Relaxed structures: amorphous La50Hf45Y5 oxide

A learned potential made each cell by melting and quenching, and DFT then relaxed it at 0 K.

A cell of the glass, with its volume free (Hf16La18O62Y2), relaxed in r2SCAN+rVV10:
98
Lattice="11.2754 0 0 0 11.2754 0 0 0 11.2754" pbc="T T T"
Hf 1.697 3.799 0.15
O 7.672 7.667 0.177
Y 10.124 2.031 0.341
O 3.373 2.873 0.525
O 10.736 8.603 0.555
La 1.185 10.233 0.742
O 1.98 8.046 0.754
O 10.326 6.169 1.029
O 1.695 5.475 1.144
La 5.654 3.835 1.286
O 6.825 9.929 1.545
O 5.309 1.395 1.586
O 5.031 7.92 1.562
O 10.117 0.188 1.746
O 2.937 0.257 1.7
O 0.804 2.662 1.722
O 7.708 5.454 1.749
O 9.431 3.029 2.178
La 7.536 0.989 2.379
Hf 10.766 7.628 2.437
La 3.2 6.772 2.508
La 7.078 7.576 2.714
La 4.693 10.355 2.823
La 2.959 2.234 2.931
O 4.054 4.348 2.886
O 6.89 3.194 3.13
O 9.249 8.908 3.124
O 0.547 9.487 3.053
Hf 8.471 4.458 3.356
Hf 10.924 2.426 3.489
O 1.075 7.004 3.518
Hf 10.278 10.684 3.594
O 9.567 6.544 3.841
O 9.275 1.201 4.086
O 5.22 6.7 4.087
O 3.675 8.741 4.182
O 6.224 0.165 4.254
O 0.514 0.658 4.31
O 1.354 3.185 4.4
O 10.045 3.839 4.623
O 3.508 0.237 4.834
O 7.38 5.068 4.922
La 5.032 4.575 5.066
La 0.6 5.422 5.078
Hf 9.206 8.161 5.202
O 7.16 8.275 5.199
La 1.739 9.404 5.27
O 9.532 10.155 5.458
Hf 4.973 7.973 5.666
O 2.886 5.405 5.844
Hf 5.354 0.462 6.073
La 2.019 1.566 6.127
O 4.421 2.502 6.121
O 11.194 8.104 6.057
La 9.112 1.183 6.376
O 5.405 9.753 6.704
O 3.21 8.239 6.817
O 8.999 7.07 6.893
Y 7.862 5.168 6.97
O 5.599 6.568 7.069
O 6.983 1.05 7.163
O 0.319 5.787 7.351
O 11.081 1.752 7.532
O 1.595 10.847 7.541
O 8.824 3.35 7.592
O 4.182 0.661 7.812
O 6.068 4.008 7.865
La 2.581 6.214 7.984
La 7.294 8.588 7.981
Hf 10.703 7.675 8.09
O 2.284 2.579 8.24
Hf 4.285 2.768 8.219
La 3.57 9.878 8.59
La 10.828 4.037 8.663
O 9.483 9.141 8.674
Hf 0.903 0.886 9.022
O 7.646 6.259 8.984
Hf 5.673 5.715 9.127
O 3.943 4.651 9.166
O 1.152 7.905 9.194
La 7.434 2.47 9.37
O 5.08 7.627 9.634
O 10.17 6.468 9.715
O 6.945 9.841 9.791
O 5.157 2.044 9.924
O 1.299 5.173 9.943
O 2.436 0.282 10.203
O 10.896 0.081 10.312
O 0.512 2.582 10.267
O 9.209 3.864 10.48
O 6.583 4.757 10.666
Hf 8.557 5.838 10.971
Hf 0.659 6.838 11.021
La 8.974 9.986 10.962
O 4.504 10.249 11.015
O 8.16 1.176 11.181
Hf 5.883 8.79 11.186
Hf 4.098 0.921 11.265

A cell of the glass, with its volume free (Hf16La18O62Y2), relaxed in r2SCAN+rVV10:
98
Lattice="11.3723 0 0 0 11.3723 0 0 0 11.3723" pbc="T T T"
O 9.701 6.431 0.109
O 6.488 0.008 0.237
La 0.8 6.398 0.173
O 9.103 9.662 0.443
O 5.154 2.556 0.501
O 4.392 9.069 0.704
Hf 8.524 0.157 0.921
O 7.957 2.156 1.163
La 3.811 4.369 1.233
O 7.701 4.969 1.312
La 4.371 0.371 1.407
O 10.416 0.812 1.415
La 6.633 8.861 1.549
O 2.589 6.456 1.791
O 10.759 4.26 1.851
Hf 9.387 5.875 2.039
O 2.087 0.7 2.152
O 11.098 6.956 2.524
Hf 3.384 8.28 2.458
O 8.523 7.662 2.585
O 1.512 9.335 2.665
O 7.946 10.697 2.696
La 10.436 9.229 2.823
Y 0.442 2.004 2.852
La 6.89 3.242 2.867
O 2.361 3.316 2.927
O 5.245 7.642 3.141
O 4.012 10.164 3.221
O 5.142 1.707 3.303
O 4.948 4.405 3.402
La 1.176 5.394 3.616
Hf 2.191 10.9 3.855
O 8.771 5.105 3.961
O 0.297 0.19 4.269
O 2.68 7.449 4.317
Hf 3.834 2.765 4.404
O 8.396 2.215 4.502
O 11.363 3.363 4.561
La 7.825 7.319 4.776
La 4.667 6.109 4.928
O 9.32 9.212 5.003
La 7.863 11.33 5.012
Hf 9.539 3.665 5.09
O 2.852 4.51 5.243
O 2.921 1.159 5.297
O 2.391 9.854 5.616
O 0.654 6.269 5.795
O 5.074 3.094 6.049
Hf 1.834 7.946 6.114
O 6.534 8.597 6.271
O 6.53 5.943 6.382
O 6.195 0.145 6.532
La 4.655 9.732 6.731
O 3.373 6.814 6.825
O 8.842 7.238 6.797
O 9.043 3.993 6.944
Hf 2.019 5.053 6.948
O 0.246 9.048 6.862
La 0.868 0.119 6.994
Hf 9.597 9.09 7.108
O 9.072 11.065 7.073
O 0.582 3.884 7.61
La 6.812 3.909 7.592
La 4.158 1.634 7.674
Hf 6.91 7.336 7.987
La 10.33 5.689 8.078
O 2.677 9.473 8.215
O 3.194 4.092 8.289
O 1.326 6.655 8.333
O 1.976 1.588 8.391
Y 7.317 11.216 8.568
O 8.078 9.083 8.726
O 10.388 8.004 8.754
O 5.192 8.188 8.795
O 5.035 10.816 8.806
O 6.183 1.923 8.859
O 6.035 5.633 8.914
Hf 0.944 8.658 9.089
O 0.287 10.595 9.074
O 8.338 6.423 9.24
Hf 1.422 3.358 9.445
La 3.836 6.213 9.43
O 11.18 4.571 10.006
Hf 3.943 9.551 10.015
O 7.707 3.768 10.179
O 8.509 0.937 10.265
O 2.511 8.05 10.371
Hf 9.226 8.148 10.444
O 0.6 2.128 10.81
Hf 6.741 2.067 10.792
O 2.377 4.636 10.765
Hf 7.09 5.674 10.821
O 3.052 11.126 10.841
O 11.366 8.56 10.976
O 7.297 7.688 11.154
La 9.89 3.126 11.286
La 0.799 11.259 11.265
O 5.181 5.734 11.371

A cell of the glass, with its volume free (Hf17La18O64Y2), relaxed in r2SCAN+rVV10:
101
Lattice="11.3875 0 0 0 11.3875 0 0 0 11.3875" pbc="T T T"
O 7.193 2.279 0.014
O 2.19 5.043 0.121
O 1.13 7.971 0.3
O 9.855 2.413 0.441
O 2.607 10.723 0.69
La 6.256 11.346 0.714
O 3.624 6.916 0.779
O 11.153 5.4 1.134
Hf 3.463 8.874 1.1
O 6.58 6.028 1.158
La 4.375 4.653 1.439
La 8.296 4.068 1.563
Hf 1.518 6.384 1.559
O 9.726 8.23 1.613
O 11.366 10.911 1.698
O 1.098 2.593 1.815
Y 9.563 0.649 1.852
O 5.256 9.238 1.853
La 7.608 8 2.264
La 2.247 0.775 2.499
O 4.968 0.514 2.619
O 7.878 10.643 2.57
O 2.315 8.209 2.706
O 6.172 3.629 2.883
O 2.647 5.371 2.907
O 8.788 2.34 2.98
La 11.311 9.014 3.224
O 8.492 5.758 3.312
O 3.524 2.787 3.415
Y 1.282 3.738 3.692
O 0.234 6.566 3.768
Hf 5.281 2.059 3.878
O 1.436 10.667 4.068
La 4.754 10.032 4.157
O 10.057 0.192 4.295
O 10.504 3.868 4.301
O 6.777 8.96 4.548
O 9.32 8.762 4.639
Hf 8.265 10.598 4.564
Hf 10.019 5.762 4.68
O 1.395 1.839 4.806
La 2.693 6.843 4.824
O 7.424 1.071 4.89
Hf 9.299 2.276 4.913
La 6.624 4.901 4.893
O 4.58 0.647 5.339
O 3.213 9.036 5.394
Hf 0.464 0.193 5.524
O 5.369 3.081 5.694
O 2.015 4.62 5.656
O 4.95 6.309 5.663
O 8.28 6.275 5.895
O 8.222 3.493 6.001
Hf 7.882 8.2 6.215
La 3.116 2.554 6.446
O 10.515 1.562 6.476
O 0.398 9.72 6.529
O 10.664 5.342 6.615
O 7.845 10.367 6.618
O 1.36 7.25 6.766
La 6.313 0.992 7.036
Hf 2.509 9.595 7.139
O 1.679 0.489 7.266
Hf 1.147 5.209 7.402
O 6.442 8.128 7.631
O 9.371 8.183 7.552
Hf 4.958 6.323 7.672
O 3.727 8.056 7.841
Hf 11.333 8.197 7.941
O 4.156 10.58 7.869
La 8.792 4.603 8.001
O 1.27 3.282 8.053
O 3.212 5.4 8.088
Hf 0.086 1.616 8.317
O 6.547 5.263 8.337
O 4.591 2.047 8.453
O 7.451 2.316 8.789
Hf 5.167 9.12 8.939
O 1.527 9.183 8.911
O 0.319 6.35 9.036
O 10.02 0.347 9.109
O 10.219 2.992 9.208
La 8.474 9.835 9.172
O 5.123 7.107 9.649
O 6.269 10.72 9.598
La 3.316 0.399 9.792
O 10.469 8.843 9.762
La 2.653 6.998 9.906
Hf 5.771 2.784 9.969
O 1.126 1.184 10.068
Hf 8.868 1.731 10.224
O 8.491 5.174 10.476
Hf 6.708 6.179 10.533
O 3.921 9.27 10.495
O 5.323 4.528 10.7
O 7.716 7.943 10.706
La 0.406 10.321 10.94
La 10.086 6.977 11.086
O 4.64 1.633 11.17
La 0.528 3.472 11.182
O 8.608 11.344 11.287

A cell of the glass, with its volume free (Hf17La19O64Y), relaxed in r2SCAN+rVV10:
101
Lattice="11.5419 0 0 0 11.5419 0 0 0 11.5419" pbc="T T T"
Hf 9.226 7.705 0
La 0.881 1.377 0.177
O 7.505 3.449 0.15
Hf 1.143 6.328 0.163
O 4.185 9.754 0.153
O 7.391 8.616 0.266
La 9.821 4.407 0.4
O 3.251 6.169 0.528
O 10.308 2.112 0.625
La 3.876 3.465 0.64
Hf 4.812 0.039 0.794
O 1.424 10.576 0.886
O 8.428 6.109 1.022
La 6.25 6.766 1.185
O 10.029 11.168 1.322
O 0.527 4.803 1.368
Y 2.963 8.481 1.437
Hf 11.266 9.484 1.415
O 2.991 0.98 1.598
O 0.904 7.74 1.607
O 5.403 1.913 1.694
O 7.935 1.152 1.883
O 5.701 4.633 1.858
O 9.58 8.488 1.932
Hf 7.017 3 2.039
La 7.801 10.21 2.025
Hf 9.854 1.129 2.612
O 5.453 10.908 2.631
O 0.348 1.495 2.844
O 9.105 3.218 2.827
O 3.103 3.627 2.773
O 4.644 7.687 2.861
Hf 1.877 11.47 2.94
O 3.072 9.859 3.137
La 1.003 3.92 3.445
O 0.293 10.223 3.369
La 4.401 5.224 3.802
O 6.923 9.028 3.941
Hf 4.907 9.417 3.938
O 6.644 3.255 4.052
O 8.999 11.3 4.057
La 4.878 1.561 4.285
O 2.094 5.8 4.472
O 2.65 0.725 4.626
Hf 8.553 3.9 4.662
O 8.154 5.804 4.822
La 10.45 6.738 4.926
O 10.548 4.363 4.986
O 3.913 3.41 5.399
O 5.751 11.014 5.388
Hf 7.771 10.12 5.486
O 9.169 8.687 5.63
La 11.076 10.134 5.574
O 3.987 8.999 5.736
O 5.146 5.88 5.924
La 2.66 7.085 6.19
O 0.528 7.862 6.155
O 8.467 2.835 6.328
O 11.442 0.58 6.721
La 1.966 1.511 6.698
La 7.408 6.798 6.823
O 8.651 11.337 6.869
O 5.779 2.217 6.969
Hf 4.857 4.154 7.016
O 9.779 6.227 7.149
O 6.715 9.099 7.061
Hf 4.881 10.185 7.166
Hf 7.653 1.42 7.558
La 10.077 3.923 7.743
O 3.52 0.045 7.833
O 0.813 3.457 7.776
O 6.646 4.811 7.895
O 3.437 5.403 7.936
O 3.433 2.754 8.025
O 11.194 9.732 7.983
O 6.13 11.494 8.312
Hf 10.543 11.533 8.517
O 9.417 1.77 8.63
O 4.267 8.942 8.672
La 10.916 7.638 8.755
Hf 4.872 1.584 8.93
Hf 2.177 4.077 9.003
O 6.878 2.187 9.347
O 8.699 7.828 9.504
O 0.603 0.387 9.641
O 8.899 4.438 9.683
O 1.488 5.857 9.658
La 7.121 9.605 9.654
O 8.983 10.905 9.695
La 3.893 6.874 9.809
O 4.845 3.595 9.893
Hf 6.864 4.325 9.872
La 2.519 10.3 9.963
O 6.028 6.094 10.503
O 3.978 0.823 10.569
O 2.101 8.167 10.696
O 1.929 3.23 10.77
La 8.413 1.206 10.976
O 10.756 6.357 10.985
O 10.768 8.969 11.083
O 6.609 11.277 11.47

A cell of the glass, with its volume free (Hf16La18O62Y2), relaxed in r2SCAN+rVV10:
98
Lattice="11.2632 0 0 0 11.2632 0 0 0 11.2632" pbc="T T T"
O 4.226 4.507 0.005
O 4.081 7.235 0.068
O 2.653 2.048 0.153
Hf 5.722 8.58 0.231
Hf 6.467 0.183 0.521
O 11.124 6.394 0.804
O 11.218 3.341 0.929
La 8.846 7.204 0.87
O 4.726 10.278 0.922
Hf 0.832 1.461 1.133
Hf 4.255 2.763 1.135
Y 0.847 8.406 1.25
La 8.784 2.853 1.309
O 1.813 10.902 1.255
O 10.185 0.781 1.429
O 10.066 9.11 1.37
O 7.254 9.408 1.38
O 6.296 3.864 1.576
O 6.035 6.675 1.636
Hf 3.95 5.834 1.654
O 2.874 4.078 2.107
O 7.269 1.034 2.185
O 2.33 6.799 2.229
La 0.165 4.857 2.792
O 8.626 5.714 2.775
O 4.456 1.773 2.874
La 8.928 10.501 2.923
La 3.342 10.541 2.995
O 1.351 1.737 3.212
Hf 6.693 5.207 3.162
O 1.475 9.153 3.193
O 9.878 3.072 3.426
O 4.667 5.332 3.555
O 11.101 7.046 3.62
Hf 6.181 1.316 3.992
O 5.643 10.693 3.982
Hf 1.78 7.434 4.123
O 7.028 3.444 4.271
La 3.259 3.515 4.348
O 1.725 5.302 4.643
O 3.584 8.459 4.569
O 8.154 9.028 4.618
O 10.591 10.708 4.647
Hf 0.639 0.882 4.845
O 8.019 0.975 4.839
O 6.863 6.293 5.003
La 9.259 7.021 4.96
Hf 8.906 2.819 5.11
La 5.907 8.618 5.182
O 2.317 10.956 5.236
O 4.883 1.908 5.542
O 9.876 4.696 5.786
O 10.406 1.727 6.066
O 1.857 1.999 6.202
O 1.349 7.773 6.169
Hf 3.539 0.866 6.524
Hf 2.861 9.14 6.451
O 4.561 10.362 6.53
La 8.945 10.585 6.455
La 5.935 4.752 6.729
O 3.693 4.204 6.766
O 7.923 3.285 6.956
La 1.629 5.331 7.029
O 9.466 8.168 7.103
O 4.057 7.754 7.257
O 6.925 9.046 7.429
Hf 9.324 4.688 7.678
O 7.361 0.588 7.844
O 1.985 10.21 7.905
O 7.778 5.914 8.008
La 0.348 1.554 8.226
O 10.79 5.849 8.29
O 10.282 10.817 8.345
Y 5.696 10.549 8.445
O 3.898 1.017 8.473
La 0.211 8.417 8.465
Hf 8.047 7.845 8.555
Hf 7.83 2.159 8.845
O 9.746 3.058 8.843
O 1.48 3.637 8.776
O 4.919 5.596 8.837
O 6.264 3.309 9.021
O 1.999 6.668 9.048
La 3.748 3.303 9.212
Hf 3.865 7.215 9.217
O 4.47 9.14 9.699
O 9.455 8.3 9.88
O 6.903 7.41 10.27
O 6.82 10.157 10.284
O 0.477 0.87 10.42
La 0.065 4.828 10.403
La 2.711 10.82 10.384
O 0.94 9.243 10.49
La 6.503 5.101 10.634
O 8.048 1.329 10.713
La 9.869 10.625 10.681
O 8.823 4.824 10.98
O 5.238 1.564 11.09

A cell of the glass, with its volume free (Hf16La18O62Y2), relaxed in r2SCAN+rVV10:
98
Lattice="11.3161 0 0 0 11.3161 0 0 0 11.3161" pbc="T T T"
Hf 10.423 2.554 0.047
La 4.047 6.217 0.008
Y 2.853 9.912 0.007
O 6.024 4.645 0.135
Hf 0.827 5.199 0.271
O 8.549 9.791 0.412
O 2.604 4.063 0.507
O 8.821 3.646 0.646
O 7.678 0.715 0.874
O 10.769 6.629 0.932
Y 6.828 2.699 1.057
O 10.376 0.819 1.232
O 4.681 2.14 1.183
La 6.429 8.834 1.158
O 0.103 3.67 1.582
O 2.482 1.017 1.747
O 4.501 10.298 1.656
O 1.86 6.198 1.815
O 1.702 9.109 1.774
O 4.821 7.289 1.984
O 7.854 6.753 2.099
Hf 8.828 10.916 2.103
O 10.384 9.255 2.383
Hf 0.54 7.54 2.562
Hf 4.61 0.75 2.669
La 9.676 4.793 2.781
La 0.661 11.219 2.78
La 2.248 3.435 2.904
O 7.495 3.889 2.866
O 7.463 9.8 3.112
O 6.501 1.359 3.258
La 5.957 5.705 3.333
La 3.572 8.751 3.437
O 10.491 6.681 3.733
O 9.771 0.143 3.909
O 3.769 1.965 4.106
O 3.859 4.589 4.068
La 8.742 8.049 4.172
O 1.698 7.521 4.304
Hf 7.631 2.61 4.401
O 4.313 10.765 4.363
O 1.084 1.582 4.512
O 1.762 10.245 4.649
O 1.126 4.527 4.676
O 9.607 3.263 4.753
O 7.267 6.545 5.037
O 4.349 7.154 5.032
Hf 2.702 5.939 5.236
O 6.353 3.798 5.277
Hf 2.718 0.575 5.532
Hf 0.226 3.02 5.725
Hf 9.564 0.06 5.849
O 7.849 1.172 5.842
Hf 4.466 3.074 5.804
La 6.157 10.593 5.879
O 8.36 9.714 6.045
O 4.634 1.06 6.372
La 1.203 8.836 6.442
O 2.466 2.578 6.493
O 3.936 4.891 6.582
O 10.252 7.593 6.782
O 10.447 1.557 6.875
La 6.151 5.953 6.925
O 1.791 6.515 6.977
O 10.7 10.163 7.034
O 2.095 11.04 7.22
O 0.23 3.945 7.471
O 5.629 3.095 7.637
O 4.986 9.829 7.716
Hf 9.058 8.771 7.847
O 7.127 8.004 7.9
La 8.291 2.487 7.994
O 7.375 0.359 8.273
La 11.032 5.967 8.307
La 2.588 4.37 8.364
La 4.94 0.797 8.717
La 0.444 0.38 8.803
O 7.551 4.726 8.78
O 4.697 5.591 9.073
Hf 5.661 8.678 9.225
O 9.426 10.147 9.323
O 9.553 7.43 9.443
Hf 5.787 3.92 9.544
O 3.946 2.914 9.707
O 9.51 1.531 9.824
O 1.673 6.002 9.961
O 6.738 2.136 10.08
Hf 8.01 0.042 10.224
O 3.214 0.388 10.224
O 0.962 9.901 10.163
O 10.672 4.487 10.325
O 3.982 8.378 10.335
O 6.227 10.249 10.26
O 0.985 2.115 10.515
O 6.518 7.399 10.637
La 8.271 5.869 10.97
La 10.534 8.844 11.102
Hf 2.913 2.079 11.28
